Relaxed point defects in MoN2Zn (P63mc)

Each is one defect in a periodic cell, named by the atoms that it adds and removes. Nearby atoms may have rearranged, and its site needn't be the most stable one. Unless it was free, the lattice is the bulk crystal's, which may come from another functional.

Mo in place of one N atom (Mo25N47Zn24, charge +3), loosely relaxed in r2SCAN:
96
Lattice="8.781 5.0697 0 0 10.1394 0 0 0 11.2686" pbc="T T T"
N 4.39 4.212 1.25
N 2.941 6.755 1.237
N 5.873 6.758 1.218
N 4.398 9.275 1.227
N 7.242 9.346 1.2
N 2.974 11.788 1.208
N 5.858 11.826 1.23
N 8.759 11.826 1.233
N 7.298 14.351 1.236
N 1.339 4.2 1.283
N 1.467 9.282 1.254
Mo 8.557 7.993 1.879
Zn 1.344 0.895 2.414
Zn 3.389 3.042 2.52
Zn 7.408 5.808 2.467
Zn 4.38 5.878 2.469
Zn 1.487 6.482 2.521
Zn 5.803 8.344 2.485
Zn 2.963 8.628 2.489
Zn 4.528 10.868 2.468
Zn 7.377 10.982 2.468
Zn 5.962 13.487 2.477
Zn 8.76 13.651 2.476
Zn 1.426 4.192 3.333
N 8.724 8.317 4.229
N 2.913 3.335 4.341
N 1.445 5.889 4.335
N 1.449 10.93 4.345
N 4.365 10.944 4.349
N 7.283 10.944 4.35
N 7.266 5.843 4.362
N 4.36 5.869 4.363
N 2.898 8.403 4.359
N 5.801 8.405 4.358
N 5.828 13.477 4.36
N 8.757 13.476 4.35
Mo 7.282 7.548 5.53
Mo 1.429 2.456 5.568
Mo 2.922 5.035 5.593
Mo 5.825 5.024 5.569
Mo 1.435 7.571 5.569
Mo 4.357 7.558 5.566
Mo 2.9 10.096 5.557
Mo 5.826 10.096 5.553
Mo 8.73 10.09 5.552
Mo 4.376 12.625 5.565
Mo 7.295 12.632 5.558
Mo 8.761 15.164 5.559
N 8.749 8.394 6.85
N 2.902 3.332 6.892
N 1.428 5.864 6.878
N 4.357 5.871 6.89
N 7.298 5.882 6.875
N 2.891 8.405 6.887
N 5.827 8.403 6.865
N 1.435 10.939 6.888
N 4.37 10.943 6.874
N 7.295 10.941 6.859
N 5.832 13.477 6.887
N 8.759 13.479 6.878
Zn 7.294 9.246 8.049
Zn 1.433 4.171 8.106
Zn 4.368 4.18 8.12
Zn 2.896 6.716 8.118
Zn 5.834 6.718 8.075
Zn 8.757 6.706 8.118
Zn 1.434 9.252 8.121
Zn 4.367 9.253 8.092
Zn 2.9 11.781 8.099
Zn 5.829 11.782 8.087
Zn 8.748 11.787 8.09
Zn 7.299 14.329 8.109
N 7.313 9.335 9.918
N 1.447 4.235 9.998
N 4.357 4.222 10.002
N 7.319 4.253 9.993
N 2.899 6.735 10.002
N 5.774 6.686 9.952
N 8.77 6.783 10.007
N 1.433 9.318 10.004
N 4.365 9.275 9.973
N 2.941 11.788 9.976
N 5.856 11.848 9.962
N 8.777 11.859 9.969
Mo 7.222 7.637 11.047
Mo 1.502 2.543 11.189
Mo 2.908 5.055 11.234
Mo 5.838 5.053 11.194
Mo 8.768 5.106 11.244
Mo 1.444 7.609 11.186
Mo 4.362 7.59 11.184
Mo 2.919 10.127 11.186
Mo 5.838 10.152 11.153
Mo 8.775 10.174 11.152
Mo 4.396 12.663 11.166
Mo 7.312 12.686 11.181

Mo in place of one N atom (Mo25N47Zn24, charge -1), loosely relaxed in r2SCAN:
96
Lattice="8.781 5.0697 0 0 10.1394 0 0 0 11.2686" pbc="T T T"
Mo 1.579 2.595 0.029
Mo 0.007 10.009 0.03
N 0.046 1.663 1.241
N 5.91 6.748 1.24
N 7.354 9.251 1.239
N 4.412 4.216 1.284
N 1.474 4.286 1.334
N 0.018 6.744 1.285
N 2.971 6.765 1.271
N 1.517 9.249 1.319
N 4.444 9.263 1.289
N 2.993 11.806 1.319
N 5.871 11.789 1.271
N 7.268 14.325 1.334
Zn 0.018 3.34 2.47
Zn 2.955 3.391 2.498
Zn 1.49 5.935 2.494
Zn 4.442 5.909 2.475
Zn 7.362 5.919 2.47
Zn 0 8.421 2.497
Zn 2.969 8.423 2.503
Zn 5.91 8.413 2.48
Zn 7.349 10.94 2.476
Zn 1.499 10.962 2.498
Zn 4.432 10.96 2.503
Zn 5.849 13.483 2.494
N 4.329 5.945 4.35
N 7.27 5.943 4.343
N 8.733 8.476 4.343
N 1.418 0.871 4.372
N 2.875 3.407 4.368
N 5.797 3.396 4.356
N 1.421 5.956 4.355
N 2.892 8.473 4.369
N 5.803 8.478 4.359
N 4.354 11.003 4.368
N 7.259 11.023 4.35
N 8.734 13.55 4.367
Mo 5.797 5.089 5.545
Mo 8.735 10.179 5.545
Mo 1.408 2.56 5.576
Mo 4.343 2.556 5.561
Mo 2.861 5.094 5.571
Mo 8.729 5.104 5.576
Mo 1.421 7.632 5.562
Mo 4.346 7.624 5.569
Mo 7.27 7.632 5.556
Mo 2.888 10.164 5.573
Mo 5.816 10.167 5.569
Mo 7.266 12.72 5.571
N 5.79 3.414 6.848
N 7.21 5.917 6.814
N 1.401 5.953 6.849
N 8.725 8.54 6.814
N 1.421 0.868 6.902
N 2.875 3.43 6.898
N 4.324 5.918 6.872
N 2.918 8.443 6.895
N 5.824 8.466 6.926
N 4.393 10.994 6.895
N 7.281 11.04 6.873
N 8.711 13.539 6.899
Zn 1.492 9.158 8.03
Zn 3.059 11.872 8.028
Zn 4.406 4.227 8.109
Zn 2.766 6.587 8.131
Zn 0.005 6.742 8.111
Zn 5.552 6.784 8.126
Zn 4.32 9.335 8.111
Zn 7.147 9.538 8.125
Zn 5.924 12.053 8.131
Zn 1.294 3.672 8.294
Zn 7.707 4.639 8.292
Zn 8.01 7.199 8.254
Mo 0.983 1.124 9.461
N 4.403 4.214 10.007
N 5.874 6.724 9.977
N 0.015 6.753 10.009
N 2.962 6.753 10
N 1.523 9.267 10.007
N 4.416 9.279 10.001
N 7.358 9.294 9.977
N 2.982 11.791 10.007
N 5.879 11.802 9.999
N 1.523 4.32 10.057
N 7.264 14.267 10.059
Mo 7.39 7.562 11.138
Mo 5.864 5.044 11.219
Mo 0.027 5.072 11.218
Mo 2.961 5.091 11.24
Mo 1.495 7.576 11.217
Mo 4.433 7.592 11.211
Mo 5.885 10.109 11.211
Mo 7.317 12.635 11.241
Mo 4.433 12.66 11.216
Mo 3.001 10.097 11.26

Mo in place of one N atom (Mo25N47Zn24, charge -3), loosely relaxed in r2SCAN:
96
Lattice="8.781 5.0697 0 0 10.1394 0 0 0 11.2686" pbc="T T T"
Mo 8.779 10.253 0.025
Mo 1.603 2.616 0.095
Mo 7.182 7.69 0.101
N 7.335 4.292 1.235
N 1.449 9.361 1.236
N 0 1.723 1.277
N 4.396 4.258 1.281
N 2.901 6.816 1.266
N 0.003 6.859 1.302
N 4.382 9.325 1.289
N 5.881 11.889 1.275
N 1.495 4.327 1.358
N 5.767 6.731 1.355
N 7.286 9.396 1.359
N 3.013 11.803 1.357
Zn 0.005 3.443 2.441
Zn 1.441 0.889 2.468
Zn 2.965 3.415 2.496
Zn 5.88 3.454 2.476
Zn 4.331 5.937 2.497
Zn 1.466 6.01 2.495
Zn 7.335 5.957 2.469
Zn 2.894 8.528 2.476
Zn 5.814 8.482 2.497
Zn 4.446 11.004 2.498
Zn 7.314 11.078 2.496
Zn 8.776 13.629 2.473
N 1.476 5.907 4.348
N 7.303 5.86 4.331
N 0 8.413 4.348
N 2.931 8.401 4.347
N 8.779 8.414 4.285
N 1.479 10.928 4.331
N 7.304 10.979 4.35
N 5.848 13.473 4.348
N 2.947 3.341 4.355
N 4.372 5.873 4.354
N 5.836 8.41 4.356
N 4.41 10.946 4.355
Mo 1.454 2.495 5.514
Mo 0 5.036 5.505
Mo 5.833 5.025 5.548
Mo 7.327 7.565 5.515
Mo 0.001 10.1 5.543
Mo 2.951 10.1 5.549
Mo 2.925 5.035 5.56
Mo 1.466 7.578 5.559
Mo 4.396 7.553 5.567
Mo 5.854 10.105 5.561
Mo 4.382 12.621 5.572
Mo 7.317 12.646 5.56
N -0.001 3.345 6.697
N 7.265 5.852 6.805
N 1.52 10.927 6.802
N 2.93 3.334 6.884
N 1.472 5.917 6.877
N 4.381 5.858 6.852
N 0.004 8.423 6.909
N 2.952 8.411 6.888
N 5.848 8.398 6.878
N 4.403 10.928 6.86
N 7.31 10.988 6.874
N 5.831 13.475 6.886
Zn 1.414 4.283 8.004
Zn 7.368 9.354 8
Zn 4.376 4.242 8.105
Zn 0.007 6.617 8.127
Zn 3.105 6.707 8.117
Zn 1.549 9.087 8.113
Zn 4.409 9.313 8.109
Zn 5.684 11.77 8.123
Zn 7.231 14.154 8.111
Zn 0 0.967 8.165
Zn 2.329 1.907 8.309
Zn 6.451 6.982 8.309
Mo 8.778 7.937 9.58
N 4.378 4.257 10.004
N 7.291 4.284 9.972
N 0.001 6.812 10.002
N 2.91 6.81 9.994
N 4.402 9.322 10.007
N 1.485 9.357 9.976
N 5.875 11.87 10
N 1.454 4.287 10.077
N 5.753 6.782 10.065
N 7.317 9.357 10.075
N 3.034 11.853 10.061
Mo 8.778 5.177 11.126
Mo 4.429 2.562 11.238
Mo 2.924 5.124 11.216
Mo 5.836 5.106 11.215
Mo 4.355 7.636 11.241
Mo 1.447 7.67 11.207
Mo 2.951 10.177 11.216
Mo 5.856 10.191 11.226
Mo 7.334 12.737 11.211

Mo in place of one N atom (Mo25N47Zn24, charge +2, atomic moments summing to 0.8 μB), loosely relaxed in r2SCAN:
96
Lattice="8.781 5.0697 0 0 10.1394 0 0 0 11.2686" pbc="T T T"
N 1.407 4.231 1.229
N 7.286 4.217 1.247
N 5.782 6.742 1.183
N 2.925 6.761 1.233
N 4.398 9.264 1.225
N 7.252 9.311 1.184
N 2.965 11.789 1.2
N 5.856 11.817 1.235
N 8.751 11.823 1.229
N 4.381 4.205 1.251
N 1.464 9.279 1.26
Mo 8.651 8.008 1.923
Zn 1.332 0.878 2.414
Zn 7.408 5.879 2.448
Zn 3.369 3.034 2.513
Zn 4.373 5.877 2.463
Zn 1.469 6.496 2.515
Zn 5.878 8.303 2.477
Zn 2.982 8.608 2.482
Zn 4.521 10.855 2.461
Zn 7.384 10.935 2.457
Zn 5.956 13.489 2.474
Zn 8.745 13.665 2.477
Zn 1.438 4.226 3.338
N 8.732 8.327 4.248
N 2.917 3.336 4.346
N 1.446 5.905 4.341
N 4.368 10.943 4.345
N 7.288 10.941 4.345
N 7.262 5.844 4.364
N 4.362 5.869 4.362
N 2.902 8.408 4.358
N 5.812 8.402 4.356
N 1.457 10.928 4.353
N 5.83 13.474 4.36
N 8.757 13.477 4.351
Mo 7.287 7.543 5.54
Mo 1.43 2.453 5.573
Mo 2.926 5.043 5.597
Mo 5.829 5.02 5.572
Mo 1.439 7.58 5.572
Mo 4.364 7.561 5.565
Mo 2.907 10.095 5.564
Mo 5.829 10.095 5.552
Mo 8.73 10.098 5.564
Mo 4.381 12.622 5.567
Mo 7.296 12.631 5.56
Mo 8.756 15.166 5.56
N 2.908 3.332 6.888
N 1.429 5.874 6.878
N 4.359 5.873 6.891
N 7.297 5.876 6.883
N 2.894 8.409 6.89
N 5.83 8.405 6.872
N 8.751 8.395 6.857
N 1.436 10.937 6.889
N 4.376 10.944 6.875
N 7.292 10.942 6.866
N 5.834 13.473 6.891
N 8.758 13.481 6.88
Zn 1.436 4.176 8.09
Zn 4.367 4.18 8.117
Zn 2.894 6.716 8.112
Zn 5.837 6.715 8.08
Zn 8.757 6.703 8.128
Zn 7.296 9.243 8.063
Zn 1.431 9.256 8.125
Zn 4.37 9.254 8.093
Zn 2.901 11.781 8.097
Zn 5.831 11.783 8.095
Zn 8.75 11.787 8.094
Zn 7.301 14.328 8.12
N 7.302 9.325 9.931
N 1.447 4.24 9.971
N 4.361 4.213 9.995
N 7.317 4.253 10.004
N 2.88 6.744 9.988
N 5.771 6.686 9.951
N 8.757 6.785 10.013
N 1.42 9.326 10.006
N 4.36 9.28 9.97
N 2.943 11.78 9.971
N 5.857 11.84 9.969
N 8.767 11.862 9.969
Mo 7.217 7.629 11.094
Mo 1.489 2.559 11.168
Mo 2.903 5.062 11.217
Mo 5.824 5.05 11.189
Mo 1.438 7.618 11.181
Mo 4.343 7.586 11.166
Mo 2.912 10.124 11.184
Mo 5.831 10.141 11.157
Mo 8.765 10.162 11.155
Mo 4.396 12.658 11.166
Mo 7.308 12.684 11.187
Mo 8.759 5.119 11.257

Mo in place of one N atom (Mo25N47Zn24, charge -2, atomic moments summing to 0.9 μB), loosely relaxed in r2SCAN:
96
Lattice="8.781 5.0697 0 0 10.1394 0 0 0 11.2686" pbc="T T T"
Mo 1.583 2.564 0.045
Mo 0.036 10.021 0.045
Mo 2.982 10.107 0.005
N 0.046 1.663 1.245
N 5.913 6.748 1.237
N 7.356 9.247 1.238
N 4.42 4.219 1.285
N 1.478 4.278 1.331
N 0.018 6.737 1.286
N 2.977 6.755 1.278
N 4.447 9.262 1.291
N 5.881 11.788 1.276
N 7.278 14.325 1.33
N 1.525 9.244 1.355
N 3.002 11.801 1.355
Zn 0.023 3.335 2.467
Zn 2.963 3.385 2.493
Zn 1.497 5.927 2.489
Zn 4.455 5.909 2.475
Zn 7.367 5.917 2.467
Zn 0.013 8.415 2.493
Zn 2.99 8.418 2.508
Zn 5.917 8.413 2.478
Zn 4.449 10.945 2.508
Zn 7.354 10.93 2.475
Zn 1.51 10.958 2.505
Zn 5.861 13.483 2.489
N 5.793 3.4 4.348
N 7.26 5.947 4.338
N 1.414 5.957 4.348
N 4.326 5.954 4.346
N 8.724 8.483 4.339
N 7.25 11.021 4.346
N 1.407 0.878 4.372
N 2.871 3.415 4.358
N 2.888 8.476 4.368
N 5.797 8.482 4.358
N 4.349 11.005 4.368
N 8.723 13.55 4.358
Mo 5.79 5.093 5.543
Mo 8.728 10.184 5.543
Mo 1.401 2.569 5.57
Mo 4.334 2.564 5.553
Mo 2.859 5.098 5.563
Mo 8.72 5.107 5.569
Mo 1.411 7.637 5.553
Mo 4.339 7.631 5.572
Mo 7.264 7.635 5.556
Mo 2.877 10.168 5.572
Mo 5.805 10.169 5.572
Mo 7.261 12.718 5.563
N 5.782 3.413 6.84
N 7.202 5.921 6.814
N 1.398 5.961 6.841
N 8.717 8.546 6.814
N 1.4 0.881 6.887
N 2.875 3.442 6.879
N 4.316 5.921 6.874
N 2.908 8.448 6.891
N 5.812 8.473 6.924
N 4.382 11 6.891
N 7.274 11.044 6.874
N 8.701 13.533 6.88
Zn 1.488 9.123 8.043
Zn 3.088 11.893 8.042
Zn 4.408 4.226 8.108
Zn 2.762 6.574 8.132
Zn 0.007 6.74 8.109
Zn 5.547 6.79 8.121
Zn 4.295 9.35 8.121
Zn 7.14 9.542 8.121
Zn 5.931 12.063 8.131
Zn 1.302 3.621 8.304
Zn 7.757 4.663 8.302
Zn 7.979 7.221 8.282
Mo 1.015 1.103 9.328
N 4.41 4.208 10.007
N 2.959 6.75 10.001
N 5.871 6.722 9.974
N 0.023 6.751 10.008
N 4.401 9.288 10.006
N 7.358 9.297 9.974
N 5.878 11.806 10
N 1.527 4.295 10.066
N 1.506 9.266 10.052
N 2.971 11.805 10.052
N 7.29 14.274 10.065
Mo 7.39 7.562 11.129
Mo 5.874 5.045 11.216
Mo 0.03 5.064 11.217
Mo 2.965 5.082 11.24
Mo 1.503 7.574 11.231
Mo 4.43 7.589 11.211
Mo 5.887 10.111 11.211
Mo 7.324 12.636 11.24
Mo 4.436 12.655 11.229

Mo in place of one Zn atom (Mo25N48Zn23, charge +2, atomic moments summing to 1.8 μB), loosely relaxed in r2SCAN:
96
Lattice="8.781 5.0697 0 0 10.1394 0 0 0 11.2686" pbc="T T T"
N 0.005 1.689 1.26
N 2.93 1.693 1.255
N 1.472 4.221 1.256
N 4.396 4.225 1.263
N 0.005 6.759 1.262
N 2.93 6.758 1.267
N 5.857 6.76 1.26
N 1.465 9.294 1.255
N 4.393 9.295 1.264
N 7.32 9.295 1.26
N 5.86 11.831 1.267
N 7.326 14.363 1.257
Zn 0.003 3.381 2.469
Zn 2.937 3.384 2.474
Zn 5.858 3.387 2.479
Zn 1.463 5.913 2.478
Zn 4.395 5.915 2.479
Zn 7.32 5.916 2.47
Zn 0.005 8.445 2.473
Zn 2.933 8.451 2.476
Zn 5.855 8.453 2.471
Zn 1.468 10.985 2.468
Zn 4.394 10.984 2.476
Zn 7.323 10.986 2.478
N 2.936 3.385 4.357
N 5.856 3.381 4.366
N 1.461 5.91 4.365
N 4.392 5.911 4.366
N 7.307 5.908 4.353
N 2.919 8.452 4.363
N 5.842 8.453 4.353
N 8.78 8.457 4.351
N 1.469 10.981 4.351
N 4.384 10.986 4.363
N 7.319 10.979 4.365
N 8.778 13.504 4.356
Mo 1.469 2.537 5.547
Mo 7.305 7.609 5.545
Mo 8.78 15.198 5.543
Mo 4.39 2.535 5.571
Mo 2.926 5.07 5.57
Mo 5.85 5.069 5.581
Mo 1.459 7.602 5.57
Mo 4.384 7.609 5.566
Mo 2.927 10.137 5.575
Mo 5.847 10.138 5.567
Mo 8.779 10.138 5.578
Mo 7.316 12.667 5.569
N 1.422 0.866 6.908
N 2.919 3.377 6.894
N 1.46 5.915 6.892
N 4.385 5.917 6.89
N 7.353 5.937 6.909
N 2.922 8.449 6.891
N 5.85 8.446 6.888
N 8.776 8.402 6.911
N 4.387 10.982 6.891
N 7.312 10.979 6.892
N 5.851 13.514 6.891
N 8.775 13.523 6.892
Zn 4.406 4.237 8.114
Zn 1.517 4.271 8.119
Zn 2.915 6.762 8.116
Zn 5.779 6.785 8.116
Zn 1.457 9.219 8.117
Zn 4.361 9.302 8.115
Zn 7.25 9.327 8.116
Zn 5.843 11.818 8.116
Zn 8.771 11.8 8.116
Zn 2.985 11.86 8.118
Zn 7.295 14.279 8.12
Mo 8.778 6.755 8.152
N 0.001 1.69 10.03
N 1.464 4.24 9.997
N 4.392 4.227 9.998
N 7.307 4.222 9.996
N 0 6.76 10
N 2.929 6.761 10
N 5.849 6.751 9.996
N 1.479 9.289 9.996
N 4.393 9.295 9.999
N 7.323 9.307 9.996
N 2.942 11.822 9.997
N 5.857 11.83 10
Mo 1.482 2.545 11.212
Mo 0.003 5.073 11.207
Mo 2.931 5.075 11.207
Mo 5.853 5.068 11.207
Mo 1.468 7.602 11.207
Mo 4.391 7.604 11.207
Mo 7.303 7.615 11.218
Mo 0.003 10.12 11.214
Mo 2.933 10.138 11.208
Mo 5.855 10.142 11.207
Mo 4.399 12.674 11.207
Mo 7.317 12.674 11.208

Mo in place of one Zn atom (Mo25N48Zn23, charge +1, atomic moments summing to 2.7 μB), loosely relaxed in r2SCAN:
96
Lattice="8.781 5.0697 0 0 10.1394 0 0 0 11.2686" pbc="T T T"
N 2.909 1.702 1.251
N 1.452 4.23 1.257
N 4.373 4.23 1.263
N 7.307 4.231 1.258
N 2.904 6.761 1.268
N 5.822 6.762 1.286
N 8.771 6.764 1.267
N 1.444 9.303 1.252
N 4.367 9.308 1.271
N 7.298 9.32 1.287
N 5.839 11.848 1.268
N 8.767 11.841 1.263
Zn 1.451 0.853 2.46
Zn 2.914 3.389 2.473
Zn 5.837 3.396 2.482
Zn 1.441 5.922 2.481
Zn 4.365 5.917 2.486
Zn 7.303 5.918 2.468
Zn 2.907 8.458 2.473
Zn 5.828 8.465 2.475
Zn 8.771 8.459 2.467
Zn 4.374 10.998 2.473
Zn 7.303 11.005 2.486
Zn 8.767 13.527 2.472
N 0.018 3.381 4.345
N 7.326 5.897 4.345
N 1.49 10.968 4.337
N 2.958 3.38 4.355
N 1.478 5.9 4.366
N 4.407 5.898 4.369
N 0.014 8.421 4.354
N 2.937 8.427 4.356
N 5.857 8.446 4.351
N 4.414 10.984 4.356
N 7.338 10.977 4.369
N 5.873 13.512 4.367
Mo 1.49 2.523 5.538
Mo 7.325 7.6 5.532
Mo 0.023 10.119 5.539
Mo 2.949 10.125 5.548
Mo 0.016 5.059 5.579
Mo 2.945 5.061 5.575
Mo 5.872 5.06 5.58
Mo 1.479 7.591 5.57
Mo 4.405 7.594 5.567
Mo 5.87 10.129 5.567
Mo 4.409 12.664 5.571
Mo 7.334 12.66 5.575
N 0.029 3.33 6.874
N 2.936 3.367 6.895
N 1.481 5.908 6.898
N 4.419 5.912 6.904
N 7.376 5.912 6.875
N 0.015 8.444 6.895
N 2.944 8.441 6.888
N 5.861 8.443 6.873
N 1.498 10.963 6.878
N 4.405 10.97 6.889
N 7.332 10.958 6.904
N 5.867 13.504 6.897
Zn 4.426 4.232 8.114
Zn 1.543 4.263 8.116
Zn 0.007 6.722 8.115
Zn 2.957 6.767 8.115
Zn 5.873 6.799 8.136
Mo 8.76 6.773 8.141
Zn 1.48 9.25 8.107
Zn 7.288 9.25 8.136
Zn 4.38 9.295 8.113
Zn 2.978 11.834 8.108
Zn 5.863 11.795 8.115
Zn 7.323 14.276 8.115
N 2.918 1.692 9.991
N 1.44 4.249 9.993
N 4.375 4.238 9.997
N 7.286 4.232 9.991
N 2.912 6.767 10
N 5.827 6.771 10.024
N 8.712 6.797 10.039
N 1.457 9.301 9.99
N 4.38 9.3 10.001
N 7.292 9.312 10.024
N 5.838 11.838 10
N 8.761 11.835 9.998
Mo 4.375 2.545 11.205
Mo 1.454 2.552 11.205
Mo 2.909 5.08 11.206
Mo 5.833 5.078 11.215
Mo 8.761 5.066 11.206
Mo 1.447 7.613 11.204
Mo 4.368 7.612 11.218
Mo 2.913 10.147 11.204
Mo 5.836 10.156 11.218
Mo 8.76 10.151 11.214
Mo 7.298 12.684 11.207
Mo 7.273 7.631 11.258

One N vacancy (Mo46N91Zn46, charge +1), relaxed in r2SCAN:
183
Lattice="10.2445 7.6045 0 -8.781 10.1394 0 -1.4635 7.6045 11.2686" pbc="T T T"
N -1.447 4.195 1.267
N 1.444 4.195 1.269
N -0.001 6.748 1.263
N -2.927 6.754 1.265
N 2.926 6.754 1.265
N 5.862 6.764 1.263
N -7.334 9.321 1.27
N -4.399 9.296 1.263
N -1.467 9.291 1.264
N 1.462 9.291 1.263
N 4.395 9.293 1.264
N 7.351 9.292 1.269
N -5.889 11.826 1.27
N -2.934 11.828 1.265
N -0.003 11.827 1.263
N 2.924 11.828 1.262
N 5.849 11.831 1.266
N -4.387 14.366 1.268
N -1.462 14.367 1.266
N 1.461 14.359 1.265
N 4.386 14.368 1.263
N 0.014 16.926 1.271
Zn -0.002 3.237 2.431
Zn 8.907 8.52 2.429
Zn -7.441 11.048 2.433
Zn -1.454 5.896 2.477
Zn 1.456 5.897 2.476
Zn 4.398 5.92 2.483
Zn -2.928 8.445 2.479
Zn -0.001 8.441 2.478
Zn 2.927 8.448 2.478
Zn 5.869 8.449 2.477
Zn -5.863 8.464 2.476
Zn -4.405 10.98 2.475
Zn -1.469 10.979 2.48
Zn 1.457 10.98 2.48
Zn 4.381 10.985 2.48
Zn 7.297 10.993 2.483
Zn -5.838 13.525 2.483
Zn -2.919 13.516 2.485
Zn -0.005 13.508 2.484
Zn 2.928 13.512 2.481
Zn 5.85 13.528 2.482
Zn 1.458 16.029 2.484
Zn -1.456 16.066 2.479
N -0.001 3.376 4.338
N -7.323 10.988 4.34
N 0.005 18.592 4.338
N -1.47 5.913 4.361
N 1.467 5.914 4.36
N -2.931 8.449 4.363
N -0.002 8.448 4.363
N 2.928 8.449 4.364
N 5.854 8.453 4.362
N -4.39 10.989 4.361
N -1.464 10.985 4.365
N 1.462 10.984 4.366
N 4.388 10.985 4.366
N 7.312 10.988 4.362
N -5.849 13.523 4.363
N -2.924 13.52 4.369
N -0.001 13.517 4.369
N 2.924 13.517 4.367
N 5.849 13.519 4.366
N 1.461 16.047 4.364
N -4.387 16.055 4.367
N -1.461 16.05 4.364
N 4.385 16.051 4.362
Mo 0 5.067 5.557
Mo -1.466 7.602 5.569
Mo 1.464 7.603 5.57
Mo 4.392 7.605 5.572
Mo -5.858 10.141 5.556
Mo -2.928 10.138 5.571
Mo -0.001 10.137 5.573
Mo 2.926 10.138 5.574
Mo 5.853 10.139 5.572
Mo -7.32 12.675 5.558
Mo -4.39 12.675 5.572
Mo -1.463 12.671 5.577
Mo 1.462 12.672 5.577
Mo 4.387 12.673 5.576
Mo 7.314 12.674 5.571
Mo -5.852 15.21 5.571
Mo -2.925 15.209 5.575
Mo 0 15.206 5.575
Mo 2.924 15.208 5.572
Mo 5.851 15.208 5.571
Mo -1.46 17.744 5.558
Mo 1.463 17.746 5.558
Mo 0.001 20.278 5.558
N -1.463 5.911 6.893
N -0.004 8.45 6.897
N 2.928 8.449 6.899
N -2.928 8.451 6.897
N -4.397 10.983 6.892
N -1.466 10.977 6.901
N 1.464 10.983 6.901
N 4.391 10.983 6.901
N 7.32 10.984 6.894
N -5.857 13.518 6.894
N -2.928 13.518 6.903
N -0.001 13.519 6.905
N 2.926 13.521 6.903
N 5.852 13.521 6.901
N -7.321 16.052 6.893
N -4.391 16.057 6.9
N -1.461 16.058 6.898
N 1.464 16.059 6.895
N 4.386 16.06 6.894
N -2.921 18.589 6.894
N 0.003 18.591 6.884
N 2.926 18.592 6.884
N 1.463 21.124 6.886
Zn -0.003 6.761 8.105
Zn -1.468 9.285 8.138
Zn 1.464 9.29 8.106
Zn -5.855 11.826 8.111
Zn -2.93 11.819 8.107
Zn 0.001 11.823 8.107
Zn 2.931 11.828 8.115
Zn 5.854 11.825 8.112
Zn -7.319 14.364 8.108
Zn -4.396 14.363 8.112
Zn -1.468 14.363 8.116
Zn 1.463 14.37 8.112
Zn 4.386 14.37 8.115
Zn 7.315 14.364 8.106
Zn -5.858 16.9 8.113
Zn -2.927 16.899 8.113
Zn 0.002 16.907 8.108
Zn 2.924 16.908 8.108
Zn 5.849 16.895 8.105
Zn -4.385 19.426 8.113
Zn -1.455 19.429 8.109
Zn 1.469 19.435 8.105
Zn 0.001 21.964 8.109
N -1.465 9.29 10.033
N 1.452 9.303 9.995
N -2.932 11.813 9.994
N 0.004 11.813 9.995
N 2.926 11.828 10.003
N -7.322 14.365 9.998
N -4.394 14.359 10
N -1.465 14.352 10.005
N 1.466 14.359 10
N 4.398 14.367 10.005
N 7.33 14.364 9.993
N -8.795 16.9 9.994
N -5.865 16.901 10.003
N -2.932 16.894 10
N -0.002 16.893 9.997
N 2.931 16.898 9.998
N 5.864 16.907 9.993
N -4.397 19.433 10.001
N -1.467 19.431 9.997
N 1.462 19.431 9.994
N 4.391 19.431 10
N -2.926 21.969 10
N -0.002 21.969 9.999
Mo -1.465 7.591 11.215
Mo -2.938 10.144 11.215
Mo 0.01 10.145 11.215
Mo -4.393 12.671 11.214
Mo -1.464 12.654 11.209
Mo 1.465 12.672 11.215
Mo 4.394 12.675 11.211
Mo -5.858 15.208 11.209
Mo -2.93 15.204 11.209
Mo 0 15.205 11.209
Mo 2.929 15.211 11.209
Mo 5.871 15.216 11.21
Mo -4.396 17.743 11.209
Mo -1.466 17.741 11.207
Mo 1.462 17.742 11.206
Mo 4.392 17.743 11.213
Mo -7.336 17.751 11.21
Mo -5.857 20.279 11.215
Mo -2.93 20.277 11.209
Mo -0.002 20.277 11.206
Mo 2.925 20.279 11.207
Mo -1.464 22.813 11.213
Mo 1.46 22.813 11.213
